Relaxed structures from a DFT study of the Si vacancy at the C core of the basal 90° Shockley partial in SiC (P63mc)

They can include metastable forms and reference structures, such as a clean host or a free molecule. Learned potentials proposed many of the starting structures, and made any amorphous part.

The defect in the dipole's cell (C448Si447, charge -2), relaxed in r2SCAN:
895
Lattice="19.5527 -20.1928 -1.5565 17.7566 20.1928 1.5522 0 0 12.3107" pbc="T T T"
C 8.873 -5.459 -0.056
C 10.569 -2.908 -0.056
C 17.574 -17.966 -0.015
Si 19.372 -17.348 -0.009
C 19.454 -15.452 -0.009
Si 15.939 -14.792 -0.012
Si 21.248 -14.834 -0.006
C 15.968 -12.901 -0.012
C 21.283 -12.928 -0.007
Si 14.204 -12.266 -0.014
Si 19.514 -12.291 -0.01
Si 24.86 -12.336 -0.009
C 14.201 -10.392 -0.016
C 19.52 -10.398 -0.011
C 24.868 -10.416 -0.008
Si 12.425 -9.772 -0.019
Si 17.741 -9.762 -0.013
Si 23.087 -9.768 -0.009
Si 28.432 -9.78 -0.009
C 12.407 -7.9 -0.026
C 17.719 -7.87 -0.015
C 23.076 -7.854 -0.009
C 28.44 -7.844 -0.005
Si 8.878 -7.311 -0.033
Si 14.163 -7.26 -0.019
Si 19.488 -7.241 -0.012
Si 24.858 -7.209 -0.007
Si 30.231 -7.216 -0.014
C 14.118 -5.383 -0.02
C 19.435 -5.351 -0.012
C 24.828 -5.294 -0.004
C 30.256 -5.296 -0.02
Si 5.401 -4.799 -0.026
Si 10.603 -4.78 -0.043
Si 15.861 -4.733 -0.016
Si 21.199 -4.709 -0.012
Si 32.076 -4.694 -0.012
Si 26.617 -4.626 0.031
C 5.471 -2.94 -0.028
C 15.756 -2.845 -0.012
C 21.086 -2.813 -0.015
C 32.155 -2.787 -0.018
Si 3.774 -2.235 -0.008
Si 13.954 -2.225 -0.022
Si 19.263 -2.196 -0.012
Si 24.641 -2.119 0.009
Si 30.37 -2.111 -0.03
C 3.94 -0.349 -0.002
C 13.721 -0.349 0.011
C 19.06 -0.311 -0.008
C 35.996 -0.306 -0.01
C 26.562 -2.689 0.089
Si 5.812 0.206 0.07
Si 27.169 0.538 0.367
C 8.062 -2.921 1.41
Si 25.08 0.535 1.4
C 20.228 -17.983 1.534
C 22.122 -15.475 1.535
C 16.804 -15.431 1.526
Si 23.929 -14.873 1.534
Si 18.586 -14.81 1.528
C 23.956 -12.954 1.533
C 13.324 -12.875 1.525
C 18.622 -12.912 1.528
Si 16.856 -12.277 1.525
Si 22.183 -12.307 1.531
C 11.546 -10.398 1.52
C 16.857 -10.394 1.524
C 22.192 -10.402 1.53
C 27.539 -10.427 1.531
Si 9.77 -9.786 1.519
Si 15.081 -9.764 1.522
Si 20.409 -9.766 1.528
Si 25.761 -9.771 1.531
C 9.76 -7.922 1.506
C 15.058 -7.882 1.517
C 20.391 -7.865 1.527
C 25.761 -7.844 1.532
Si 11.518 -7.287 1.506
Si 16.819 -7.248 1.522
Si 22.167 -7.232 1.529
Si 27.547 -7.2 1.537
C 6.259 -5.43 1.513
C 11.489 -5.422 1.495
C 16.767 -5.364 1.522
C 22.118 -5.336 1.528
C 27.554 -5.277 1.547
Si 8.024 -4.792 1.465
Si 13.217 -4.748 1.511
Si 18.52 -4.723 1.525
Si 23.891 -4.682 1.532
Si 29.381 -4.663 1.533
C 2.879 -2.869 1.537
C 13.125 -2.853 1.516
C 18.406 -2.83 1.525
C 23.776 -2.786 1.533
C 29.45 -2.764 1.532
Si 6.339 -2.264 1.515
Si 11.327 -2.239 1.497
Si 16.595 -2.209 1.526
Si 21.938 -2.177 1.528
Si 33.111 -2.176 1.525
C 1.323 -0.32 1.548
C 10.978 -0.314 1.529
C 16.379 -0.325 1.542
C 21.696 -0.294 1.525
C 33.351 -0.282 1.498
Si 19.895 0.329 1.533
Si 35.155 0.334 1.522
Si 29.921 0.395 1.522
C 14.388 2.182 1.549
C 19.731 2.222 1.537
C 24.913 2.387 1.548
Si 10.783 2.715 1.549
Si 16.154 2.819 1.542
Si 21.472 2.866 1.536
Si 31.856 2.896 1.542
C 10.694 4.629 1.55
C 16.074 4.712 1.542
C 21.401 4.751 1.542
C 31.919 4.783 1.541
Si 7.072 5.252 1.536
Si 12.472 5.297 1.545
Si 17.841 5.355 1.541
Si 23.15 5.408 1.548
Si 28.426 5.465 1.545
C 7.084 7.194 1.542
C 12.446 7.214 1.546
C 17.802 7.251 1.542
C 23.121 7.287 1.545
C 28.426 7.33 1.54
Si 10.654 7.831 1.545
Si 16.014 7.867 1.543
Si 21.344 7.892 1.542
Si 26.651 7.928 1.545
C 10.657 9.757 1.547
C 16.007 9.763 1.544
C 21.33 9.769 1.541
C 26.643 9.787 1.536
Si 14.228 10.396 1.546
Si 19.558 10.399 1.542
Si 24.868 10.4 1.538
C 14.248 12.304 1.547
C 19.569 12.286 1.542
C 24.866 12.266 1.532
Si 16.038 12.927 1.546
Si 21.345 12.906 1.538
C 16.089 14.821 1.547
C 21.38 14.779 1.538
Si 17.888 15.45 1.546
C 17.993 17.344 1.55
Si 16.249 17.992 1.548
Si 27.658 -2.097 1.606
C 6.423 -0.487 1.579
Si 3.147 0.284 1.555
Si 14.534 0.287 1.554
C 9.08 1.873 1.6
C 3.353 2.181 1.554
C 30.08 2.29 1.556
Si 5.195 2.762 1.553
Si 26.663 2.995 1.599
C 5.254 4.675 1.55
C 26.666 4.85 1.57
C 28.151 -0.241 1.736
C 9.555 0.328 1.89
C 8.855 -0.393 2.814
Si 8.894 -2.285 2.944
C 12.41 -7.906 3.044
Si 8.879 -7.31 3.039
C 8.879 -5.452 3.014
C 14.121 -5.388 3.047
Si 10.625 -4.815 3.037
C 10.613 -2.953 3.048
Si 24.683 -2.124 3.041
C 30.813 -0.25 3.013
C 24.414 -0.239 2.996
Si 22.557 0.359 3.043
Si 32.557 0.36 3.05
Si 7.961 2.662 3.05
C 17.57 -17.964 3.064
Si 19.367 -17.345 3.069
C 19.452 -15.449 3.069
Si 15.949 -14.778 3.065
Si 21.246 -14.831 3.071
C 15.974 -12.893 3.065
C 21.283 -12.926 3.07
Si 14.207 -12.267 3.065
Si 19.512 -12.291 3.068
Si 24.859 -12.331 3.07
C 14.203 -10.394 3.061
C 19.519 -10.397 3.067
C 24.868 -10.413 3.07
Si 12.427 -9.776 3.055
Si 17.74 -9.764 3.064
Si 23.086 -9.767 3.069
Si 28.431 -9.778 3.072
C 17.717 -7.871 3.062
C 23.076 -7.853 3.068
C 28.439 -7.843 3.078
Si 14.164 -7.264 3.051
Si 19.486 -7.242 3.064
Si 24.858 -7.21 3.07
Si 30.231 -7.216 3.078
C 19.432 -5.352 3.064
C 24.831 -5.297 3.068
C 30.257 -5.296 3.084
Si 5.411 -4.788 3.059
Si 15.863 -4.735 3.058
Si 21.197 -4.711 3.066
Si 32.083 -4.702 3.073
Si 26.62 -4.629 3.076
C 5.49 -2.924 3.076
C 15.757 -2.845 3.062
C 21.079 -2.818 3.065
C 32.175 -2.806 3.076
C 26.57 -2.694 3.077
Si 3.785 -2.232 3.079
Si 13.955 -2.233 3.063
Si 19.259 -2.198 3.064
Si 30.408 -2.115 3.068
C 13.676 -0.358 3.112
C 3.945 -0.344 3.124
C 19.047 -0.314 3.061
C 35.987 -0.303 3.073
Si 5.786 0.22 3.074
Si 0.497 0.316 3.091
Si 17.241 0.312 3.068
C 6.079 2.124 3.087
C 11.689 2.126 3.119
C 17.078 2.206 3.075
C 22.359 2.247 3.076
C 32.706 2.256 3.074
C 27.526 2.379 3.145
Si 2.494 2.816 3.095
Si 13.465 2.778 3.098
Si 18.829 2.844 3.073
Si 24.073 2.932 3.097
Si 34.484 2.871 3.075
Si 29.275 3.002 3.09
C 7.971 4.605 3.059
C 13.386 4.68 3.087
C 18.747 4.731 3.078
C 24.034 4.804 3.098
C 29.299 4.855 3.08
Si 9.766 5.254 3.082
Si 15.161 5.333 3.083
Si 20.504 5.376 3.08
Si 31.069 5.443 3.079
Si 25.784 5.451 3.104
C 9.762 7.191 3.086
C 15.126 7.238 3.083
C 20.466 7.265 3.08
C 25.771 7.317 3.087
Si 7.981 7.836 3.082
Si 13.334 7.852 3.085
Si 18.685 7.88 3.08
Si 23.996 7.913 3.082
Si 29.309 7.931 3.078
C 13.332 9.761 3.085
C 18.673 9.766 3.081
C 23.985 9.778 3.076
Si 11.551 10.407 3.085
Si 16.899 10.399 3.082
Si 22.214 10.402 3.078
C 11.565 12.335 3.087
C 16.916 12.296 3.084
C 22.22 12.281 3.077
Si 13.363 12.945 3.085
Si 18.699 12.921 3.082
Si 23.995 12.897 3.07
C 13.406 14.847 3.084
C 18.748 14.808 3.083
Si 20.538 15.436 3.08
Si 15.217 15.465 3.085
C 15.319 17.363 3.086
Si 18.906 17.979 3.091
Si 11.771 0.229 3.159
Si 27.873 0.565 3.44
Si 8.352 0.25 4.441
Si 8.028 -4.834 4.55
C 8.078 -2.97 4.499
Si 29.965 0.542 4.47
C 20.225 -17.979 4.608
C 22.121 -15.468 4.612
C 16.802 -15.432 4.604
Si 23.928 -14.867 4.613
Si 18.584 -14.81 4.607
C 23.957 -12.95 4.61
C 13.322 -12.883 4.604
C 18.621 -12.912 4.607
Si 16.856 -12.277 4.605
Si 22.182 -12.305 4.609
C 11.549 -10.4 4.597
C 16.857 -10.393 4.604
C 22.191 -10.401 4.607
C 27.537 -10.427 4.61
Si 9.771 -9.794 4.593
Si 15.081 -9.764 4.599
Si 20.409 -9.765 4.605
Si 25.761 -9.769 4.61
C 9.763 -7.934 4.576
C 15.056 -7.881 4.594
C 20.391 -7.863 4.604
C 25.759 -7.841 4.61
Si 11.525 -7.309 4.582
Si 16.818 -7.25 4.599
Si 22.169 -7.229 4.606
Si 27.542 -7.191 4.616
C 11.508 -5.454 4.575
C 6.262 -5.447 4.591
C 16.767 -5.366 4.598
C 22.125 -5.33 4.605
C 27.531 -5.253 4.626
Si 13.243 -4.784 4.595
Si 18.521 -4.724 4.602
Si 23.902 -4.675 4.605
Si 29.335 -4.613 4.609
C 2.88 -2.865 4.617
C 13.186 -2.907 4.605
C 18.409 -2.833 4.602
C 23.81 -2.771 4.595
C 29.332 -2.636 4.604
Si 11.414 -2.357 4.62
Si 6.385 -2.28 4.597
Si 16.604 -2.213 4.601
Si 21.949 -2.175 4.596
Si 33.121 -2.177 4.606
C 1.34 -0.318 4.643
C 16.408 -0.328 4.605
C 21.699 -0.294 4.572
C 33.35 -0.283 4.604
Si 14.589 0.289 4.614
Si 19.897 0.328 4.589
Si 35.152 0.336 4.614
Si 25.119 0.386 4.596
C 8.807 2.103 4.609
C 3.366 2.185 4.643
C 14.415 2.183 4.622
C 19.728 2.221 4.609
C 24.96 2.285 4.629
C 30.138 2.393 4.618
Si 10.693 2.681 4.63
Si 5.213 2.759 4.64
Si 16.17 2.824 4.617
Si 21.466 2.866 4.612
Si 31.889 2.94 4.615
C 10.665 4.618 4.629
C 5.261 4.672 4.634
C 16.081 4.715 4.619
C 21.399 4.753 4.618
C 26.664 4.837 4.646
C 31.939 4.812 4.616
Si 7.073 5.264 4.618
Si 12.458 5.29 4.623
Si 17.845 5.357 4.618
Si 23.144 5.421 4.624
Si 28.426 5.455 4.628
C 7.085 7.201 4.621
C 12.44 7.212 4.623
C 17.804 7.253 4.619
C 23.118 7.295 4.621
C 28.426 7.323 4.62
Si 10.654 7.84 4.623
Si 16.016 7.869 4.62
Si 21.342 7.897 4.619
Si 26.652 7.926 4.622
C 10.657 9.763 4.625
C 16.008 9.764 4.621
C 21.329 9.772 4.617
C 26.643 9.784 4.611
Si 14.229 10.4 4.623
Si 19.559 10.401 4.619
Si 24.869 10.4 4.613
C 14.248 12.308 4.624
C 19.571 12.289 4.619
C 24.867 12.268 4.607
Si 16.038 12.929 4.622
Si 21.349 12.91 4.616
C 16.089 14.823 4.623
C 21.388 14.786 4.617
Si 17.888 15.452 4.623
C 17.993 17.348 4.629
Si 16.247 17.993 4.627
Si 27.378 -2.069 4.672
C 6.592 -0.394 4.676
Si 3.172 0.293 4.665
Si 26.669 2.976 4.672
C 11.02 -0.532 4.835
C 26.894 -0.235 4.797
C 9.48 -0.546 5.632
Si 8.973 -2.375 5.998
C 17.571 -17.964 6.138
Si 19.367 -17.343 6.144
C 19.452 -15.448 6.146
Si 15.939 -14.792 6.143
Si 21.246 -14.829 6.15
C 15.969 -12.901 6.143
C 21.283 -12.924 6.148
Si 14.206 -12.267 6.141
Si 19.513 -12.29 6.145
C 14.203 -10.395 6.139
C 19.519 -10.397 6.144
C 24.867 -10.413 6.149
Si 12.427 -9.78 6.137
Si 17.74 -9.762 6.142
Si 23.086 -9.767 6.147
Si 28.431 -9.779 6.15
C 12.41 -7.91 6.131
C 17.717 -7.87 6.14
C 23.075 -7.853 6.146
Si 8.881 -7.341 6.114
Si 14.166 -7.272 6.137
Si 19.487 -7.242 6.142
Si 24.857 -7.209 6.149
Si 30.231 -7.216 6.142
C 8.888 -5.498 6.085
C 14.129 -5.399 6.137
C 19.435 -5.352 6.141
C 30.255 -5.296 6.135
Si 10.642 -4.878 6.13
Si 5.41 -4.801 6.128
Si 15.871 -4.742 6.141
Si 21.2 -4.71 6.142
Si 32.076 -4.695 6.143
C 10.656 -3.053 6.14
C 5.491 -2.92 6.129
C 15.78 -2.853 6.145
C 21.088 -2.814 6.138
C 32.154 -2.787 6.136
Si 13.992 -2.245 6.147
Si 19.266 -2.198 6.139
Si 30.369 -2.111 6.124
C 19.069 -0.313 6.138
C 24.234 -0.264 6.1
C 35.996 -0.304 6.148
C 30.632 -0.217 6.076
Si 17.256 0.312 6.144
Si 22.49 0.349 6.124
Si 32.488 0.371 6.121
C 22.349 2.246 6.147
Si 23.994 12.885 6.148
Si 24.859 -12.331 6.151
C 28.439 -7.844 6.151
C 24.828 -5.294 6.152
Si 26.616 -4.626 6.186
C 26.562 -2.689 6.245
Si 3.788 -2.238 6.159
Si 24.641 -2.12 6.164
C 13.807 -0.359 6.16
C 4.047 -0.349 6.224
Si 12.004 0.226 6.207
Si 0.489 0.32 6.165
C 6.105 2.13 6.208
C 11.707 2.123 6.154
C 17.083 2.206 6.154
C 32.693 2.258 6.152
C 27.514 2.355 6.224
Si 7.965 2.715 6.17
Si 2.489 2.826 6.172
Si 13.477 2.792 6.154
Si 18.833 2.842 6.153
Si 24.067 2.936 6.151
Si 34.478 2.869 6.155
Si 29.267 2.951 6.173
C 7.965 4.636 6.17
C 13.392 4.689 6.16
C 18.749 4.731 6.157
C 24.031 4.805 6.155
C 29.293 4.824 6.166
Si 9.766 5.271 6.165
Si 15.166 5.337 6.157
Si 20.506 5.376 6.157
Si 25.784 5.449 6.177
Si 31.063 5.431 6.157
C 9.763 7.201 6.163
C 15.128 7.24 6.159
C 20.468 7.264 6.157
C 25.771 7.315 6.163
Si 7.98 7.838 6.166
Si 13.336 7.854 6.16
Si 18.686 7.881 6.158
Si 23.996 7.911 6.159
Si 29.31 7.931 6.155
C 13.334 9.761 6.161
C 18.673 9.767 6.158
C 23.985 9.776 6.152
Si 11.553 10.404 6.165
Si 16.899 10.399 6.16
Si 22.213 10.399 6.155
C 11.571 12.324 6.166
C 16.916 12.297 6.161
C 22.219 12.277 6.154
Si 13.366 12.943 6.165
Si 18.699 12.922 6.159
C 13.411 14.843 6.167
C 18.748 14.809 6.16
Si 20.538 15.437 6.158
Si 15.22 15.464 6.164
C 15.324 17.362 6.166
Si 18.907 17.981 6.172
Si 5.938 0.229 6.277
Si 27.168 0.538 6.523
Si 9.45 0.179 7.445
C 8.061 -3.048 7.517
Si 8.023 -4.881 7.609
Si 25.078 0.535 7.555
C 8.99 2.068 7.642
C 20.221 -17.98 7.684
C 22.119 -15.469 7.69
C 16.804 -15.431 7.682
Si 23.927 -14.869 7.694
Si 18.585 -14.809 7.684
C 23.955 -12.953 7.69
C 13.325 -12.877 7.681
C 18.622 -12.912 7.684
Si 16.856 -12.278 7.681
Si 22.182 -12.306 7.688
C 11.549 -10.402 7.679
C 16.858 -10.394 7.68
C 22.191 -10.402 7.686
C 27.539 -10.429 7.69
Si 9.771 -9.796 7.675
Si 15.081 -9.767 7.679
Si 20.409 -9.766 7.684
Si 25.762 -9.773 7.688
C 9.762 -7.935 7.662
C 15.059 -7.886 7.677
C 20.39 -7.865 7.682
C 25.761 -7.845 7.688
Si 11.526 -7.312 7.676
Si 16.82 -7.251 7.679
Si 22.167 -7.233 7.684
Si 27.547 -7.2 7.694
C 6.249 -5.461 7.665
C 11.509 -5.459 7.677
C 16.771 -5.368 7.68
C 22.118 -5.336 7.684
C 27.553 -5.277 7.703
Si 13.239 -4.775 7.677
Si 18.525 -4.725 7.681
Si 23.891 -4.682 7.688
Si 29.38 -4.663 7.688
C 2.874 -2.874 7.685
C 13.177 -2.891 7.684
C 18.419 -2.833 7.681
C 23.776 -2.786 7.688
C 29.449 -2.764 7.687
Si 6.372 -2.361 7.681
Si 11.404 -2.302 7.672
Si 16.617 -2.213 7.685
Si 21.938 -2.178 7.683
Si 33.108 -2.176 7.679
C 11.222 -0.42 7.73
C 1.33 -0.319 7.7
C 16.43 -0.328 7.687
C 21.696 -0.294 7.68
C 33.345 -0.282 7.651
Si 3.151 0.295 7.719
Si 14.62 0.291 7.703
Si 19.895 0.327 7.688
Si 35.146 0.336 7.673
Si 29.921 0.394 7.677
C 3.352 2.189 7.712
C 14.407 2.186 7.695
C 19.731 2.221 7.692
C 30.08 2.29 7.711
C 24.912 2.387 7.703
Si 10.773 2.746 7.694
Si 5.193 2.774 7.723
Si 16.166 2.825 7.694
Si 21.472 2.866 7.691
Si 31.856 2.896 7.697
C 5.254 4.68 7.712
C 10.697 4.653 7.699
C 16.08 4.717 7.697
C 21.401 4.751 7.697
C 31.919 4.783 7.696
C 26.666 4.851 7.726
Si 7.069 5.267 7.712
Si 12.476 5.309 7.701
Si 17.845 5.357 7.695
Si 23.15 5.408 7.703
Si 28.427 5.465 7.701
C 7.083 7.203 7.709
C 12.448 7.222 7.7
C 17.804 7.253 7.696
C 23.122 7.286 7.699
C 28.427 7.329 7.695
Si 10.655 7.838 7.705
Si 16.016 7.87 7.698
Si 21.344 7.892 7.696
Si 26.652 7.925 7.7
C 10.657 9.761 7.705
C 16.008 9.764 7.699
C 21.33 9.768 7.694
C 26.644 9.783 7.689
Si 14.228 10.397 7.702
Si 19.559 10.399 7.696
Si 24.867 10.392 7.691
C 14.248 12.305 7.703
C 19.571 12.288 7.697
C 24.865 12.256 7.685
Si 16.038 12.928 7.701
Si 21.348 12.905 7.693
C 16.089 14.821 7.702
C 21.387 14.783 7.692
Si 17.887 15.449 7.7
C 17.991 17.344 7.705
Si 16.247 17.993 7.704
Si 27.658 -2.096 7.761
Si 26.662 2.995 7.754
C 6.772 -0.536 7.92
C 28.15 -0.241 7.891
C 8.32 -0.577 8.686
Si 8.802 -2.386 9.06
C 17.568 -17.965 9.219
Si 19.366 -17.346 9.223
C 19.45 -15.45 9.224
Si 15.949 -14.779 9.222
Si 21.244 -14.831 9.228
C 15.975 -12.893 9.222
C 21.281 -12.926 9.226
Si 14.207 -12.268 9.221
Si 19.512 -12.291 9.224
Si 24.864 -12.342 9.228
C 14.203 -10.395 9.219
C 19.519 -10.398 9.223
C 24.871 -10.419 9.226
Si 12.428 -9.778 9.219
Si 17.74 -9.764 9.22
Si 23.088 -9.77 9.225
Si 28.432 -9.78 9.229
C 12.411 -7.909 9.216
C 17.717 -7.872 9.219
C 23.077 -7.855 9.223
C 28.439 -7.844 9.233
Si 8.879 -7.326 9.199
Si 14.166 -7.267 9.216
Si 19.487 -7.243 9.221
Si 24.858 -7.211 9.226
Si 30.231 -7.216 9.234
C 8.873 -5.476 9.174
C 14.128 -5.394 9.215
C 19.434 -5.353 9.222
C 24.83 -5.297 9.224
C 30.257 -5.296 9.24
Si 5.401 -4.819 9.214
Si 10.612 -4.813 9.195
Si 15.87 -4.738 9.219
Si 21.198 -4.711 9.223
Si 32.082 -4.702 9.229
Si 26.619 -4.629 9.231
C 5.471 -2.952 9.21
C 10.568 -2.941 9.183
C 15.779 -2.85 9.221
C 21.082 -2.818 9.222
C 32.174 -2.806 9.232
C 26.57 -2.694 9.233
Si 3.772 -2.249 9.225
Si 13.987 -2.23 9.225
Si 19.262 -2.199 9.224
Si 24.682 -2.123 9.197
Si 30.407 -2.115 9.224
C 3.966 -0.356 9.25
C 13.797 -0.349 9.233
C 19.052 -0.315 9.223
C 30.812 -0.25 9.168
C 35.976 -0.304 9.22
C 24.412 -0.239 9.152
Si 0.479 0.319 9.234
Si 17.249 0.312 9.233
Si 22.555 0.359 9.2
Si 32.556 0.36 9.205
C 6.077 2.106 9.244
C 11.705 2.133 9.233
C 17.079 2.206 9.232
C 22.358 2.247 9.233
C 32.705 2.256 9.23
Si 7.971 2.601 9.22
Si 2.486 2.825 9.249
Si 13.472 2.789 9.239
Si 18.829 2.843 9.23
Si 34.483 2.871 9.23
Si 29.276 3.002 9.246
C 7.975 4.57 9.235
C 13.394 4.687 9.238
C 18.748 4.732 9.234
C 29.3 4.855 9.235
Si 9.765 5.244 9.242
Si 15.165 5.337 9.238
Si 20.504 5.376 9.235
Si 31.07 5.442 9.235
C 9.761 7.186 9.241
C 15.128 7.24 9.238
C 20.467 7.264 9.235
C 25.772 7.316 9.243
Si 7.982 7.831 9.248
Si 13.334 7.852 9.242
Si 18.686 7.88 9.235
Si 23.996 7.91 9.238
Si 29.311 7.929 9.235
C 13.332 9.761 9.242
C 18.673 9.765 9.235
C 23.984 9.773 9.231
Si 11.551 10.406 9.243
Si 16.899 10.398 9.238
Si 22.211 10.394 9.233
C 11.565 12.334 9.244
C 16.916 12.296 9.238
C 22.213 12.27 9.231
Si 13.363 12.945 9.241
Si 18.698 12.919 9.236
Si 23.987 12.873 9.224
C 13.404 14.846 9.24
C 18.746 14.805 9.237
Si 20.535 15.429 9.234
Si 15.216 15.464 9.24
C 15.315 17.362 9.239
Si 18.902 17.978 9.242
Si 5.795 0.217 9.312
Si 11.945 0.233 9.276
C 27.526 2.379 9.301
Si 24.072 2.931 9.253
C 24.034 4.803 9.253
Si 25.785 5.451 9.26
Si 27.873 0.565 9.596
C 8.027 -3.009 10.645
Si 8.505 -0.052 10.649
Si 29.965 0.542 10.626
C 9.76 -7.925 10.742
Si 11.517 -7.286 10.747
C 6.247 -5.463 10.746
C 11.491 -5.42 10.739
Si 8.008 -4.846 10.712
Si 13.23 -4.759 10.747
C 13.155 -2.888 10.745
Si 11.374 -2.245 10.722
C 11.135 -0.434 10.735
C 21.697 -0.294 10.731
C 20.225 -17.983 10.761
C 22.12 -15.474 10.765
C 16.802 -15.433 10.761
Si 23.927 -14.873 10.767
Si 18.585 -14.812 10.764
C 23.954 -12.955 10.764
C 13.321 -12.883 10.76
C 18.621 -12.914 10.763
Si 16.856 -12.278 10.761
Si 22.182 -12.308 10.764
C 11.547 -10.399 10.756
C 16.857 -10.394 10.76
C 22.192 -10.403 10.763
C 27.54 -10.432 10.764
Si 9.771 -9.788 10.754
Si 15.081 -9.763 10.758
Si 20.41 -9.766 10.761
Si 25.763 -9.773 10.765
C 15.058 -7.88 10.756
C 20.392 -7.863 10.76
C 25.76 -7.843 10.766
Si 16.82 -7.249 10.758
Si 22.17 -7.23 10.762
Si 27.542 -7.192 10.772
C 16.768 -5.366 10.759
C 22.125 -5.331 10.761
C 27.531 -5.253 10.781
Si 18.522 -4.724 10.76
Si 23.902 -4.675 10.761
Si 29.335 -4.613 10.765
C 2.869 -2.874 10.762
C 18.411 -2.832 10.763
C 23.81 -2.771 10.752
C 29.332 -2.635 10.759
Si 6.339 -2.305 10.752
Si 16.605 -2.211 10.765
Si 21.949 -2.175 10.754
Si 33.121 -2.177 10.762
Si 27.378 -2.068 10.827
C 6.574 -0.435 10.832
C 1.312 -0.32 10.768
C 16.409 -0.327 10.776
C 33.349 -0.284 10.759
Si 3.128 0.29 10.785
Si 14.586 0.289 10.784
Si 19.894 0.327 10.752
Si 35.15 0.335 10.768
Si 25.119 0.386 10.752
C 8.851 1.919 10.774
C 3.355 2.183 10.782
C 14.409 2.185 10.776
C 19.726 2.221 10.768
C 24.96 2.285 10.785
C 30.138 2.392 10.774
Si 10.704 2.632 10.772
Si 5.208 2.756 10.798
Si 16.165 2.823 10.773
Si 21.465 2.866 10.769
Si 31.89 2.939 10.771
Si 26.669 2.976 10.828
C 10.663 4.59 10.776
C 5.259 4.666 10.787
C 16.08 4.715 10.775
C 21.398 4.752 10.774
C 26.664 4.837 10.802
C 31.939 4.812 10.772
Si 7.085 5.217 10.79
Si 12.455 5.278 10.777
Si 17.845 5.357 10.774
Si 23.143 5.42 10.78
Si 28.426 5.454 10.784
C 7.09 7.175 10.786
C 12.438 7.204 10.778
C 17.804 7.252 10.774
C 23.118 7.294 10.777
C 28.427 7.322 10.776
Si 10.652 7.83 10.781
Si 16.017 7.869 10.776
Si 21.342 7.894 10.775
Si 26.653 7.925 10.78
C 10.657 9.756 10.781
C 16.008 9.764 10.777
C 21.328 9.768 10.773
C 26.644 9.783 10.77
Si 14.229 10.398 10.779
Si 19.557 10.398 10.775
Si 24.868 10.393 10.769
C 14.247 12.306 10.779
C 19.567 12.284 10.775
C 24.864 12.258 10.763
Si 16.037 12.928 10.778
Si 21.343 12.899 10.772
C 16.087 14.821 10.778
C 21.379 14.773 10.77
Si 17.885 15.449 10.776
C 17.987 17.345 10.778
Si 16.242 17.993 10.778
C 26.893 -0.235 10.952
Si 8.846 -2.19 12.121
C 30.634 -0.217 12.232
C 24.235 -0.263 12.256
Si 11.849 0.246 12.267
Si 0.49 0.316 12.315
Si 17.239 0.312 12.314
Si 22.491 0.35 12.28
Si 32.49 0.371 12.278
C 6.078 2.105 12.341
C 11.703 2.14 12.304
C 17.075 2.206 12.314
C 22.349 2.246 12.303
C 32.694 2.257 12.309
Si 7.982 2.522 12.347
Si 2.49 2.818 12.323
Si 13.467 2.785 12.308
Si 18.828 2.841 12.31
Si 24.067 2.936 12.307
Si 34.48 2.867 12.312
Si 29.267 2.951 12.329
C 7.987 4.534 12.341
C 13.39 4.684 12.315
C 18.747 4.73 12.313
C 24.031 4.805 12.312
C 29.293 4.824 12.322
Si 9.766 5.229 12.319
Si 15.163 5.334 12.312
Si 20.504 5.375 12.314
Si 25.784 5.449 12.333
Si 31.063 5.431 12.313
C 9.761 7.177 12.319
C 15.128 7.238 12.314
C 20.467 7.263 12.314
C 25.771 7.316 12.32
Si 7.983 7.829 12.319
Si 13.334 7.847 12.315
Si 18.685 7.879 12.314
Si 23.996 7.911 12.316
Si 29.309 7.932 12.312
C 13.333 9.757 12.317
C 18.672 9.765 12.314
C 23.984 9.776 12.311
Si 11.553 10.401 12.319
Si 16.898 10.398 12.316
Si 22.211 10.396 12.311
C 11.571 12.322 12.321
C 16.914 12.295 12.316
C 22.213 12.27 12.31
Si 13.365 12.942 12.32
Si 18.697 12.919 12.314
Si 23.988 12.876 12.304
C 13.411 14.843 12.322
C 18.744 14.805 12.314
Si 20.533 15.43 12.312
Si 15.22 15.463 12.319
C 15.324 17.361 12.321
Si 18.899 17.978 12.318
C 27.514 2.355 12.379
